Relaxed structures from a DFT study of the reaction O-H* + O-SiMe2(NMe2)* → (O)2SiMe2* + HNMe2 (later ligand exchange; following O-H* + SiMe2(NMe2)2 → O-SiMe2(NMe2)* + HNMe2; the grafted Si is bonded to one O of the surface) on amorphous SiO2 with 4.1 OH per nm²

They can include metastable forms and reference structures, such as a clean host or a free molecule. Learned potentials proposed many of the starting structures, and made any amorphous part.

A slab (C4H23NO60Si30), relaxed in r2SCAN+rVV10 with the first 34 atoms held:
118
Lattice="12.0481 0 0 -0.1842 12.0409 0 0 0 25" pbc="T T F"
H 6.495 8.504 6
H 1.397 2.37 6.221
H 5.891 4.253 6.189
H 11.44 11.547 6.235
O 0.269 11.591 6.618
O 0.771 2.226 6.933
O 8.161 3.645 7.092
H 10.633 4.226 7.212
Si 6.606 3.958 7.436
Si 6.571 8.685 7.449
Si 0.771 0.764 7.654
O 7.192 10.182 7.744
H 2.94 4.14 7.884
Si 9.444 3.98 8.027
O 5.941 2.668 8.148
O 7.549 7.546 8.092
O 5.076 8.57 8.086
O 2.237 0.405 8.21
O 6.488 5.182 8.481
O 9.145 0.083 8.704
O 11.695 0.874 8.784
O 9.067 5.368 8.81
O 3.884 10.753 8.875
O 9.703 2.679 8.951
Si 7.654 6.183 8.968
Si 7.948 10.878 9.001
Si 3.326 0.06 9.347
Si 10.2 1.178 9.301
Si 4.285 9.267 9.312
O 8.806 9.659 9.647
O 2.968 8.441 9.835
O 6.863 11.426 10.101
O 5.329 9.28 10.562
O 2.308 11.819 10.685
Si 3.02 4.299 9.329
O 3.024 5.894 9.457
O 4.471 1.163 9.659
Si 5.363 2.513 9.666
O 4.388 3.747 9.99
O 1.81 3.597 10.15
O 7.31 6.425 10.53
Si 2.85 7.02 10.572
O 6.526 2.606 10.808
O 10.34 1.097 10.903
Si 9.195 9.468 11.216
O 1.404 6.782 11.266
O 11.726 3.286 11.526
O 10.672 10.003 11.514
O 4.132 7.031 11.58
Si 1.294 3.32 11.662
O 8.995 7.955 11.713
Si 7.104 11.485 11.703
O 9.034 3.181 11.76
Si 10.452 2.376 11.903
Si 4.962 8.401 11.914
Si 7.609 2.432 12.003
Si 7.654 7.073 11.964
Si 1.997 0.284 12.137
O 7.953 0.854 12.076
O 8.171 10.353 12.104
O 1.938 1.919 12.208
O 0.318 11.797 12.37
O 6.405 7.984 12.501
O 1.689 4.579 12.638
Si 1.167 6.13 12.741
O 5.852 11.3 12.708
Si 11.407 10.595 12.827
O 3.977 9.261 12.858
O 7.944 6.01 13.135
O 11.71 6.158 13.338
O 2.751 11.622 13.265
O 10.721 1.858 13.397
O 0.21 9.347 13.392
O 7.128 2.778 13.513
O 1.958 7.196 13.696
H 4.796 4.551 13.841
O 10.332 11.264 13.873
Si 3.358 10.278 13.957
H 3.88 2.251 14.119
Si 1.155 8.459 14.375
H 7.982 10.282 14.402
Si 5.957 11.242 14.354
Si 10.332 0.734 14.488
Si 8.294 6.33 14.705
O 9.707 7.137 14.739
O 7.124 10.219 14.84
O 6.281 0.699 14.91
O 8.812 1.103 14.923
Si 7.383 1.872 14.857
C 4.504 4.758 14.881
H 3.509 5.219 14.861
Si 11.214 6.567 14.864
O 2.281 9.497 14.886
O 4.562 10.701 14.937
C 3.586 2.546 15.136
H 2.565 2.944 15.078
H 7.006 8.122 15.206
H 5.199 5.492 15.288
O 7.128 7.187 15.419
O 0.15 7.751 15.426
O 8.59 4.967 15.515
N 4.488 3.542 15.68
O 11.336 0.783 15.752
H 3.571 1.648 15.753
H 7.948 4.269 15.754
O 11.3 5.294 15.852
H 10.426 4.892 15.984
O 7.158 2.834 16.134
H 11.419 1.601 16.245
Si 5.665 3.228 16.872
H 5.09 0.858 17.344
H 6.324 5.606 17.26
C 5.186 1.778 17.921
C 6.065 4.737 17.867
H 4.239 1.96 18.432
H 6.91 4.536 18.53
H 5.209 5.011 18.488
H 5.95 1.612 18.685

A slab (C4H23NO60Si30), relaxed in r2SCAN+rVV10 with the first 34 atoms held:
118
Lattice="12.0481 0 0 -0.1842 12.0409 0 0 0 25" pbc="T T F"
H 6.495 8.504 6
H 1.397 2.37 6.221
H 5.891 4.253 6.189
H 11.44 11.547 6.235
O 0.269 11.591 6.618
O 0.771 2.226 6.933
O 8.161 3.645 7.092
H 10.633 4.226 7.212
Si 6.606 3.958 7.436
Si 6.571 8.685 7.449
Si 0.771 0.764 7.654
O 7.192 10.182 7.744
H 2.94 4.14 7.884
Si 9.444 3.98 8.027
O 5.941 2.668 8.148
O 7.549 7.546 8.092
O 5.076 8.57 8.086
O 2.237 0.405 8.21
O 6.488 5.182 8.481
O 9.145 0.083 8.704
O 11.695 0.874 8.784
O 9.067 5.368 8.81
O 3.884 10.753 8.875
O 9.703 2.679 8.951
Si 7.654 6.183 8.968
Si 7.948 10.878 9.001
Si 3.326 0.06 9.347
Si 10.2 1.178 9.301
Si 4.285 9.267 9.312
O 8.806 9.659 9.647
O 2.968 8.441 9.835
O 6.863 11.426 10.101
O 5.329 9.28 10.562
O 2.308 11.819 10.685
Si 3.02 4.299 9.329
O 3.026 5.895 9.456
O 4.471 1.163 9.659
Si 5.364 2.513 9.667
O 4.387 3.747 9.991
O 1.809 3.601 10.151
O 7.311 6.429 10.529
Si 2.851 7.019 10.572
O 6.53 2.609 10.805
O 10.341 1.098 10.903
Si 9.193 9.469 11.216
O 1.406 6.782 11.268
O 11.728 3.284 11.529
O 10.669 10.01 11.51
O 4.134 7.029 11.579
Si 1.296 3.322 11.665
O 8.997 7.958 11.716
Si 7.101 11.486 11.702
O 9.036 3.18 11.765
Si 10.454 2.375 11.906
Si 4.963 8.399 11.913
Si 7.609 2.433 12.003
Si 7.657 7.072 11.965
Si 1.998 0.288 12.136
O 7.952 0.855 12.07
O 8.168 10.353 12.106
O 1.945 1.921 12.205
O 0.316 11.807 12.367
O 6.406 7.983 12.504
O 1.689 4.58 12.64
Si 1.167 6.13 12.743
O 5.848 11.301 12.706
Si 11.408 10.602 12.82
O 3.975 9.258 12.857
O 7.951 6.003 13.128
O 11.709 6.166 13.339
O 2.749 11.621 13.263
O 10.726 1.856 13.4
O 0.22 9.355 13.376
O 7.124 2.773 13.514
O 1.958 7.197 13.699
H 4.704 4.462 13.883
O 10.336 11.261 13.879
Si 3.357 10.277 13.954
H 3.742 2.183 14.261
H 7.96 10.261 14.349
Si 1.155 8.464 14.366
Si 5.952 11.242 14.353
Si 10.325 0.742 14.486
Si 8.305 6.296 14.702
O 9.707 7.121 14.746
O 7.125 10.225 14.833
O 6.26 0.699 14.911
O 8.792 1.067 14.901
Si 7.374 1.861 14.855
C 4.462 4.692 14.93
H 3.473 5.167 14.946
Si 11.22 6.571 14.869
O 2.276 9.503 14.885
O 4.56 10.693 14.937
H 6.989 8.064 15.208
C 3.511 2.507 15.285
H 2.497 2.927 15.278
H 5.185 5.424 15.292
O 7.13 7.134 15.43
O 0.139 7.777 15.419
O 8.618 4.925 15.486
O 11.327 0.952 15.736
N 4.466 3.494 15.754
H 7.973 4.24 15.752
H 3.512 1.625 15.924
O 11.364 5.32 15.871
H 10.545 4.814 15.978
O 7.161 2.818 16.137
H 11.334 0.315 16.451
Si 5.682 3.197 16.909
H 6.357 5.572 17.272
H 5.163 0.819 17.403
C 6.091 4.713 17.891
C 5.252 1.743 17.975
H 4.313 1.909 18.506
H 5.234 5 18.504
H 6.933 4.513 18.558
H 6.036 1.597 18.722

A slab (C4H23NO60Si30), relaxed in r2SCAN+rVV10 with the first 34 atoms held:
118
Lattice="12.0481 0 0 -0.1842 12.0409 0 0 0 25" pbc="T T F"
H 6.495 8.504 6
H 1.397 2.37 6.221
H 5.891 4.253 6.189
H 11.44 11.547 6.235
O 0.269 11.591 6.618
O 0.771 2.226 6.933
O 8.161 3.645 7.092
H 10.633 4.226 7.212
Si 6.606 3.958 7.436
Si 6.571 8.685 7.449
Si 0.771 0.764 7.654
O 7.192 10.182 7.744
H 2.94 4.14 7.884
Si 9.444 3.98 8.027
O 5.941 2.668 8.148
O 7.549 7.546 8.092
O 5.076 8.57 8.086
O 2.237 0.405 8.21
O 6.488 5.182 8.481
O 9.145 0.083 8.704
O 11.695 0.874 8.784
O 9.067 5.368 8.81
O 3.884 10.753 8.875
O 9.703 2.679 8.951
Si 7.654 6.183 8.968
Si 7.948 10.878 9.001
Si 3.326 0.06 9.347
Si 10.2 1.178 9.301
Si 4.285 9.267 9.312
O 8.806 9.659 9.647
O 2.968 8.441 9.835
O 6.863 11.426 10.101
O 5.329 9.28 10.562
O 2.308 11.819 10.685
Si 3.021 4.299 9.329
O 3.028 5.895 9.45
O 4.469 1.163 9.658
Si 5.362 2.512 9.662
O 4.391 3.748 9.99
O 1.817 3.599 10.159
O 7.317 6.424 10.533
Si 2.853 7.017 10.568
O 6.537 2.598 10.786
O 10.346 1.101 10.904
Si 9.198 9.473 11.218
O 1.408 6.772 11.264
O 11.738 3.282 11.538
O 10.668 10.023 11.53
O 4.138 7.024 11.572
O 9.036 3.184 11.749
Si 1.306 3.32 11.674
O 9.003 7.959 11.712
Si 7.104 11.486 11.701
Si 10.454 2.38 11.904
Si 4.965 8.395 11.91
Si 7.612 2.431 11.984
Si 7.662 7.076 11.965
Si 2.005 0.284 12.143
O 7.958 0.854 12.076
O 8.167 10.351 12.105
O 1.957 1.92 12.22
O 0.324 11.806 12.394
O 6.409 7.985 12.499
O 1.703 4.58 12.649
Si 1.176 6.131 12.745
O 5.85 11.296 12.701
Si 11.391 10.619 12.85
O 3.975 9.25 12.853
O 7.955 6.02 13.143
O 11.72 6.151 13.347
O 2.767 11.616 13.26
O 10.702 1.875 13.406
O 0.178 9.366 13.432
O 7.099 2.789 13.477
O 1.956 7.216 13.686
O 10.304 11.3 13.881
Si 3.366 10.269 13.954
Si 5.96 11.245 14.347
H 4.698 4.069 14.371
Si 1.149 8.468 14.381
H 7.996 10.306 14.378
Si 10.293 0.768 14.505
Si 8.306 6.347 14.711
O 9.725 7.14 14.747
Si 7.329 1.904 14.839
O 7.148 10.25 14.837
O 6.254 0.708 14.889
O 8.779 1.173 14.946
Si 11.228 6.56 14.873
O 2.28 9.503 14.885
O 4.577 10.676 14.932
H 5.417 5.473 15.167
H 7.034 8.153 15.208
C 4.796 4.589 15.327
H 3.104 2.598 15.45
O 7.149 7.217 15.423
O 0.167 7.739 15.44
O 8.586 4.984 15.529
H 3.806 4.944 15.623
H 3.547 0.899 15.675
H 7.93 4.288 15.733
O 11.287 0.807 15.777
O 11.305 5.284 15.858
H 10.428 4.888 15.992
O 7.02 2.909 16.064
C 3.337 1.84 16.196
H 11.343 1.613 16.295
Si 5.529 3.514 16.651
H 2.443 1.687 16.812
N 4.457 2.247 17.024
H 5.038 0.289 17.574
H 6.777 5.243 17.87
C 4.786 1.255 18.031
C 6.062 4.464 18.148
H 5.638 1.578 18.631
H 5.205 4.95 18.617
H 3.939 1.094 18.709
H 6.539 3.827 18.895

A slab (C4H23NO60Si30), relaxed in r2SCAN+rVV10 with the first 34 atoms held:
118
Lattice="12.0481 0 0 -0.1842 12.0409 0 0 0 25" pbc="T T F"
H 6.495 8.504 6
H 1.397 2.37 6.221
H 5.891 4.253 6.189
H 11.44 11.547 6.236
O 0.269 11.59 6.618
O 0.771 2.226 6.933
O 8.161 3.645 7.092
H 10.634 4.226 7.212
Si 6.606 3.958 7.436
Si 6.571 8.685 7.449
Si 0.771 0.764 7.654
O 7.192 10.182 7.744
H 2.94 4.14 7.884
Si 9.444 3.98 8.027
O 5.941 2.668 8.148
O 7.549 7.546 8.092
O 5.076 8.57 8.086
O 2.237 0.405 8.21
O 6.488 5.182 8.481
O 9.145 0.083 8.704
O 11.695 0.874 8.784
O 9.067 5.368 8.81
O 3.884 10.753 8.875
O 9.703 2.679 8.951
Si 7.654 6.183 8.968
Si 7.948 10.878 9
Si 3.326 0.06 9.346
Si 10.2 1.178 9.301
Si 4.285 9.267 9.312
O 8.806 9.659 9.647
O 2.968 8.441 9.835
O 6.863 11.426 10.101
O 5.329 9.28 10.562
O 2.308 11.819 10.685
Si 3.011 4.287 9.327
O 2.992 5.882 9.466
O 4.47 1.165 9.661
Si 5.366 2.516 9.671
O 4.382 3.748 9.988
O 1.804 3.559 10.133
O 7.318 6.418 10.535
Si 2.845 7.02 10.57
O 6.526 2.629 10.813
O 10.352 1.094 10.902
Si 9.197 9.474 11.217
O 1.397 6.802 11.275
O 10.683 9.986 11.515
O 11.73 3.274 11.553
O 4.13 7.025 11.573
Si 1.298 3.296 11.65
O 8.997 7.959 11.711
Si 7.106 11.49 11.706
O 9.042 3.182 11.773
Si 10.45 2.359 11.919
Si 4.957 8.398 11.908
O 7.958 0.864 12.034
Si 7.609 2.437 12.011
Si 7.652 7.085 11.962
Si 2.006 0.269 12.144
O 8.177 10.362 12.102
O 1.942 1.905 12.221
O 0.337 11.761 12.383
O 6.401 7.994 12.49
O 1.719 4.571 12.6
Si 1.185 6.112 12.731
O 5.862 11.32 12.727
O 3.961 9.251 12.846
Si 11.419 10.562 12.835
O 7.94 6.056 13.169
O 11.727 6.097 13.349
O 2.762 11.616 13.275
O 10.717 1.83 13.41
O 0.21 9.293 13.394
O 7.138 2.763 13.526
O 1.967 7.158 13.712
O 10.365 11.219 13.895
Si 3.367 10.266 13.959
Si 1.171 8.432 14.378
Si 5.95 11.28 14.379
Si 10.325 0.695 14.501
H 8.032 10.477 14.589
H 0.936 3.623 14.728
Si 8.249 6.473 14.721
O 8.752 0.933 14.806
Si 11.225 6.543 14.848
O 9.738 7.14 14.753
O 6.226 0.733 14.947
Si 7.397 1.845 14.871
O 2.284 9.479 14.886
O 7.132 10.27 14.869
O 4.572 10.671 14.937
H 7.065 8.373 15.121
H 1.682 2.103 15.226
O 7.15 7.438 15.367
O 0.172 7.702 15.44
C 1.423 3.113 15.557
O 8.316 5.124 15.637
O 11.245 0.826 15.802
H 2.358 3.637 15.798
O 11.208 5.234 15.803
H 9.225 4.878 15.86
H 11.553 1.721 16.118
H 7.508 3.704 16.054
O 7.335 2.752 16.186
N 0.506 3.035 16.697
Si 11.783 4.526 17.191
H 1.778 5.908 17.353
H 1.325 1.26 17.472
C 1.119 2.281 17.801
H 9.667 3.379 17.785
C 0.927 5.691 18.003
H 2.062 2.732 18.134
H 0.448 6.643 18.241
C 10.318 4.124 18.251
H 9.723 5.022 18.436
H 0.436 2.226 18.65
H 1.315 5.269 18.933
H 10.617 3.733 19.226

A slab (C4H23NO60Si30), relaxed in r2SCAN+rVV10 with the first 34 atoms held:
118
Lattice="12.0481 0 0 -0.1842 12.0409 0 0 0 27.5" pbc="T T F"
H 6.495 8.504 6
H 1.397 2.37 6.221
H 5.891 4.253 6.189
H 11.44 11.547 6.236
O 0.269 11.59 6.618
O 0.771 2.226 6.933
O 8.161 3.645 7.092
H 10.634 4.226 7.212
Si 6.606 3.958 7.436
Si 6.571 8.685 7.449
Si 0.771 0.764 7.654
O 7.192 10.182 7.744
H 2.94 4.14 7.884
Si 9.444 3.98 8.027
O 5.941 2.668 8.148
O 7.549 7.546 8.092
O 5.076 8.57 8.086
O 2.237 0.405 8.21
O 6.488 5.182 8.481
O 9.145 0.083 8.704
O 11.695 0.874 8.784
O 9.067 5.368 8.81
O 3.884 10.753 8.875
O 9.703 2.679 8.951
Si 7.654 6.183 8.968
Si 7.948 10.878 9
Si 3.326 0.06 9.346
Si 10.2 1.178 9.301
Si 4.285 9.267 9.312
O 8.806 9.659 9.647
O 2.968 8.441 9.835
O 6.863 11.426 10.101
O 5.329 9.28 10.562
O 2.308 11.819 10.685
Si 3.011 4.287 9.327
O 2.99 5.882 9.467
O 4.47 1.165 9.661
Si 5.366 2.516 9.67
O 4.382 3.749 9.988
O 1.804 3.557 10.132
O 7.318 6.418 10.535
Si 2.844 7.02 10.57
O 6.526 2.628 10.812
O 10.352 1.095 10.902
Si 9.196 9.474 11.217
O 1.396 6.804 11.276
O 10.682 9.988 11.516
O 11.73 3.276 11.553
O 4.13 7.025 11.572
Si 1.299 3.297 11.65
O 8.997 7.959 11.712
Si 7.106 11.49 11.706
O 9.042 3.182 11.773
Si 10.45 2.361 11.919
Si 4.957 8.398 11.907
O 7.958 0.864 12.036
Si 7.609 2.437 12.011
Si 7.652 7.085 11.962
Si 2.006 0.269 12.144
O 8.176 10.361 12.101
O 1.942 1.905 12.221
O 0.337 11.762 12.384
O 6.401 7.994 12.49
O 1.72 4.572 12.598
Si 1.185 6.112 12.731
O 5.862 11.319 12.727
O 3.96 9.251 12.845
Si 11.417 10.564 12.836
O 7.94 6.055 13.169
O 2.763 11.616 13.275
O 10.716 1.833 13.41
O 11.727 6.096 13.351
O 0.208 9.295 13.395
O 7.136 2.764 13.525
O 1.966 7.159 13.712
O 10.363 11.222 13.895
Si 3.367 10.266 13.958
Si 1.17 8.433 14.378
Si 5.951 11.28 14.379
Si 10.324 0.699 14.502
H 8.035 10.486 14.593
H 0.917 3.62 14.718
Si 8.249 6.473 14.721
O 8.751 0.938 14.808
Si 11.225 6.543 14.849
O 9.738 7.139 14.753
O 6.224 0.734 14.947
Si 7.394 1.847 14.871
O 2.284 9.479 14.886
O 7.135 10.273 14.868
O 4.574 10.668 14.936
H 7.069 8.375 15.12
H 1.691 2.115 15.218
O 7.15 7.439 15.364
O 0.172 7.702 15.44
C 1.418 3.123 15.545
O 8.315 5.124 15.637
O 11.246 0.829 15.802
H 2.345 3.663 15.778
O 11.207 5.235 15.805
H 9.224 4.878 15.862
H 11.558 1.725 16.116
H 7.503 3.706 16.054
O 7.324 2.755 16.185
N 0.508 3.036 16.691
Si 11.786 4.526 17.19
H 1.784 5.904 17.351
H 1.34 1.263 17.457
C 1.126 2.282 17.79
H 9.675 3.373 17.787
C 0.933 5.688 18.001
H 2.066 2.737 18.126
H 0.457 6.64 18.242
C 10.326 4.117 18.254
H 9.729 5.012 18.446
H 0.443 2.218 18.638
H 1.322 5.263 18.93
H 10.63 3.721 19.226

A slab (C2H16O60Si30), relaxed in r2SCAN+rVV10 with the first 34 atoms held:
108
Lattice="12.0481 0 0 -0.1842 12.0409 0 0 0 27.5" pbc="T T F"
H 6.495 8.504 6
H 1.397 2.37 6.221
H 5.891 4.253 6.189
H 11.44 11.547 6.236
O 0.269 11.59 6.618
O 0.771 2.226 6.933
O 8.161 3.645 7.092
H 10.634 4.226 7.212
Si 6.606 3.958 7.436
Si 6.571 8.685 7.449
Si 0.771 0.764 7.654
O 7.192 10.182 7.744
H 2.94 4.14 7.884
Si 9.444 3.98 8.027
O 5.941 2.668 8.148
O 7.549 7.546 8.092
O 5.076 8.57 8.086
O 2.237 0.405 8.21
O 6.488 5.182 8.481
O 9.145 0.083 8.704
O 11.695 0.874 8.784
O 9.067 5.368 8.81
O 3.884 10.753 8.875
O 9.703 2.679 8.951
Si 7.654 6.183 8.968
Si 7.948 10.878 9
Si 3.326 0.06 9.346
Si 10.2 1.178 9.301
Si 4.285 9.267 9.312
O 8.806 9.659 9.647
O 2.968 8.441 9.835
O 6.863 11.426 10.101
O 5.329 9.28 10.562
O 2.308 11.819 10.685
Si 3.02 4.3 9.331
O 3.014 5.895 9.466
O 4.47 1.165 9.659
Si 5.365 2.514 9.666
O 4.39 3.75 9.988
O 1.814 3.6 10.159
O 7.323 6.405 10.541
Si 2.847 7.023 10.579
O 6.538 2.61 10.794
O 10.356 1.098 10.901
Si 9.196 9.465 11.214
O 1.406 6.788 11.292
O 11.736 3.289 11.543
O 10.682 9.989 11.493
O 4.13 7.035 11.585
Si 1.303 3.322 11.674
O 8.997 7.951 11.71
Si 7.114 11.493 11.702
O 9.05 3.187 11.754
Si 10.461 2.373 11.906
Si 4.961 8.405 11.914
O 7.979 0.86 12.046
Si 7.622 2.435 11.988
Si 7.654 7.073 11.97
Si 2.009 0.29 12.139
O 8.175 10.353 12.1
O 1.951 1.923 12.216
O 0.328 11.801 12.367
O 6.408 7.992 12.49
O 1.694 4.581 12.654
O 5.869 11.335 12.721
Si 1.181 6.13 12.766
Si 11.421 10.587 12.8
O 3.981 9.271 12.855
O 7.932 6.051 13.194
O 2.768 11.635 13.264
O 10.727 1.846 13.4
O 11.721 6.146 13.381
O 0.244 9.343 13.353
O 7.137 2.781 13.491
O 1.966 7.196 13.723
O 10.33 11.235 13.84
Si 3.382 10.296 13.957
Si 1.181 8.486 14.368
Si 5.968 11.293 14.371
Si 10.32 0.7 14.464
H 8.026 10.397 14.45
Si 8.263 6.524 14.725
O 9.704 7.302 14.67
Si 11.186 6.672 14.841
O 7.155 10.281 14.848
O 6.265 0.743 14.94
O 8.793 1.049 14.872
Si 7.387 1.896 14.853
O 2.297 9.522 14.886
O 4.587 10.703 14.936
H 7.041 8.386 15.151
O 7.135 7.449 15.387
O 0.148 7.816 15.424
O 11.318 0.71 15.735
O 8.48 5.227 15.699
O 11.09 5.448 15.895
H 7.467 3.786 15.975
O 7.216 2.858 16.12
H 11.422 1.511 16.25
H 9.795 2.673 16.747
Si 9.742 5.136 16.8
C 9.883 3.444 17.511
H 9.475 7.44 17.641
H 10.848 3.353 18.017
C 9.514 6.443 18.086
H 9.097 3.248 18.24
H 8.582 6.289 18.633
H 10.336 6.428 18.804

A slab (C2H16O60Si30), relaxed in r2SCAN+rVV10 with the first 34 atoms held:
108
Lattice="12.0481 0 0 -0.1842 12.0409 0 0 0 27.5" pbc="T T F"
H 6.495 8.504 6
H 1.397 2.37 6.221
H 5.891 4.253 6.189
H 11.44 11.547 6.236
O 0.269 11.59 6.618
O 0.771 2.226 6.933
O 8.161 3.645 7.092
H 10.634 4.226 7.212
Si 6.606 3.958 7.436
Si 6.571 8.685 7.449
Si 0.771 0.764 7.654
O 7.192 10.182 7.744
H 2.94 4.14 7.884
Si 9.444 3.98 8.027
O 5.941 2.668 8.148
O 7.549 7.546 8.092
O 5.076 8.57 8.086
O 2.237 0.405 8.21
O 6.488 5.182 8.481
O 9.145 0.083 8.704
O 11.695 0.874 8.784
O 9.067 5.368 8.81
O 3.884 10.753 8.875
O 9.703 2.679 8.951
Si 7.654 6.183 8.968
Si 7.948 10.878 9
Si 3.326 0.06 9.346
Si 10.2 1.178 9.301
Si 4.285 9.267 9.312
O 8.806 9.659 9.647
O 2.968 8.441 9.835
O 6.863 11.426 10.101
O 5.329 9.28 10.562
O 2.308 11.819 10.685
Si 3.016 4.3 9.332
O 3.007 5.895 9.469
O 4.469 1.165 9.661
Si 5.365 2.515 9.666
O 4.387 3.75 9.987
O 1.811 3.599 10.161
O 7.325 6.407 10.541
Si 2.845 7.024 10.582
O 6.541 2.617 10.791
O 10.357 1.095 10.901
Si 9.194 9.468 11.214
O 1.407 6.792 11.3
O 10.68 9.998 11.489
O 11.737 3.281 11.553
O 4.131 7.035 11.585
Si 1.304 3.324 11.677
O 8.997 7.954 11.711
Si 7.112 11.495 11.703
O 9.055 3.182 11.765
Si 10.463 2.363 11.914
Si 4.963 8.404 11.913
O 7.976 0.863 12.039
Si 7.621 2.438 11.989
Si 7.655 7.072 11.971
Si 2.014 0.295 12.137
O 8.178 10.358 12.104
O 1.96 1.927 12.219
O 0.333 11.807 12.369
O 6.409 7.993 12.49
O 1.696 4.582 12.655
O 5.868 11.337 12.724
Si 1.183 6.131 12.774
Si 11.429 10.587 12.791
O 3.979 9.271 12.852
O 7.934 6.049 13.192
O 0.262 9.344 13.33
O 2.769 11.641 13.267
O 10.733 1.821 13.402
O 11.727 6.15 13.394
O 7.126 2.782 13.487
O 1.973 7.196 13.73
O 10.365 11.229 13.863
Si 3.385 10.298 13.953
Si 1.185 8.488 14.359
H 8.019 10.4 14.449
Si 5.965 11.301 14.375
Si 10.297 0.698 14.477
Si 8.268 6.52 14.726
O 9.703 7.31 14.661
O 8.763 1.027 14.842
O 6.243 0.754 14.941
Si 7.375 1.9 14.852
Si 11.184 6.683 14.851
O 2.291 9.535 14.884
O 7.15 10.29 14.854
O 4.585 10.703 14.937
H 7.041 8.379 15.15
O 7.134 7.443 15.383
O 0.143 7.841 15.417
O 8.494 5.226 15.698
O 11.144 0.846 15.846
H 12.002 0.427 15.924
O 11.094 5.479 15.92
H 7.505 3.781 15.982
O 7.225 2.86 16.12
Si 9.744 5.16 16.825
H 10.07 2.71 16.868
C 9.888 3.502 17.591
H 9.404 7.49 17.59
C 9.482 6.509 18.063
H 8.992 3.246 18.158
H 10.736 3.519 18.28
H 8.56 6.342 18.625
H 10.309 6.543 18.775

A slab (C2H16O60Si30), relaxed in r2SCAN+rVV10 with the first 34 atoms held:
108
Lattice="12.0481 0 0 -0.1842 12.0409 0 0 0 27.5" pbc="T T F"
H 6.495 8.504 6
H 1.397 2.37 6.221
H 5.891 4.253 6.189
H 11.44 11.547 6.236
O 0.269 11.59 6.618
O 0.771 2.226 6.933
O 8.161 3.645 7.092
H 10.634 4.226 7.212
Si 6.606 3.958 7.436
Si 6.571 8.685 7.449
Si 0.771 0.764 7.654
O 7.192 10.182 7.744
H 2.94 4.14 7.884
Si 9.444 3.98 8.027
O 5.941 2.668 8.148
O 7.549 7.546 8.092
O 5.076 8.57 8.086
O 2.237 0.405 8.21
O 6.488 5.182 8.481
O 9.145 0.083 8.704
O 11.695 0.874 8.784
O 9.067 5.368 8.81
O 3.884 10.753 8.875
O 9.703 2.679 8.951
Si 7.654 6.183 8.968
Si 7.948 10.878 9
Si 3.326 0.06 9.346
Si 10.2 1.178 9.301
Si 4.285 9.267 9.312
O 8.806 9.659 9.647
O 2.968 8.441 9.835
O 6.863 11.426 10.101
O 5.329 9.28 10.562
O 2.308 11.819 10.685
Si 3.019 4.3 9.331
O 3.013 5.895 9.466
O 4.47 1.165 9.659
Si 5.365 2.514 9.666
O 4.389 3.75 9.988
O 1.813 3.601 10.16
O 7.323 6.405 10.541
Si 2.847 7.023 10.579
O 6.538 2.611 10.794
O 10.355 1.097 10.902
Si 9.196 9.465 11.214
O 1.406 6.789 11.291
O 11.736 3.286 11.544
O 10.683 9.99 11.493
O 4.13 7.035 11.585
Si 1.303 3.322 11.675
O 8.997 7.951 11.71
Si 7.113 11.492 11.702
O 9.05 3.185 11.755
Si 10.461 2.37 11.908
Si 4.961 8.405 11.914
O 7.976 0.86 12.048
Si 7.621 2.435 11.988
Si 7.654 7.073 11.97
Si 2.009 0.29 12.14
O 8.175 10.354 12.101
O 1.953 1.924 12.217
O 0.328 11.801 12.366
O 6.407 7.992 12.49
O 1.693 4.581 12.654
O 5.868 11.332 12.72
Si 1.18 6.13 12.766
Si 11.422 10.588 12.8
O 3.98 9.27 12.854
O 7.932 6.051 13.194
O 2.769 11.635 13.264
O 10.725 1.843 13.401
O 11.72 6.148 13.379
O 0.245 9.345 13.352
O 7.135 2.783 13.491
O 1.965 7.196 13.723
O 10.331 11.235 13.84
Si 3.382 10.296 13.957
Si 1.181 8.487 14.367
H 8.024 10.393 14.438
Si 5.968 11.292 14.37
Si 10.317 0.699 14.467
Si 8.264 6.524 14.726
O 9.703 7.304 14.67
Si 11.185 6.673 14.84
O 7.156 10.282 14.846
O 6.262 0.743 14.937
O 8.789 1.051 14.873
Si 7.382 1.897 14.852
O 2.298 9.522 14.886
O 4.588 10.701 14.936
H 7.04 8.385 15.152
O 7.135 7.448 15.388
O 0.147 7.818 15.423
O 11.31 0.707 15.741
O 8.482 5.226 15.698
O 11.091 5.45 15.893
H 7.459 3.785 15.975
O 7.211 2.857 16.121
H 11.368 1.491 16.291
H 9.772 2.67 16.721
Si 9.745 5.13 16.797
C 9.893 3.431 17.491
H 9.494 7.427 17.658
H 10.873 3.328 17.965
C 9.515 6.426 18.092
H 9.128 3.233 18.242
H 8.572 6.277 18.624
H 10.326 6.394 18.822
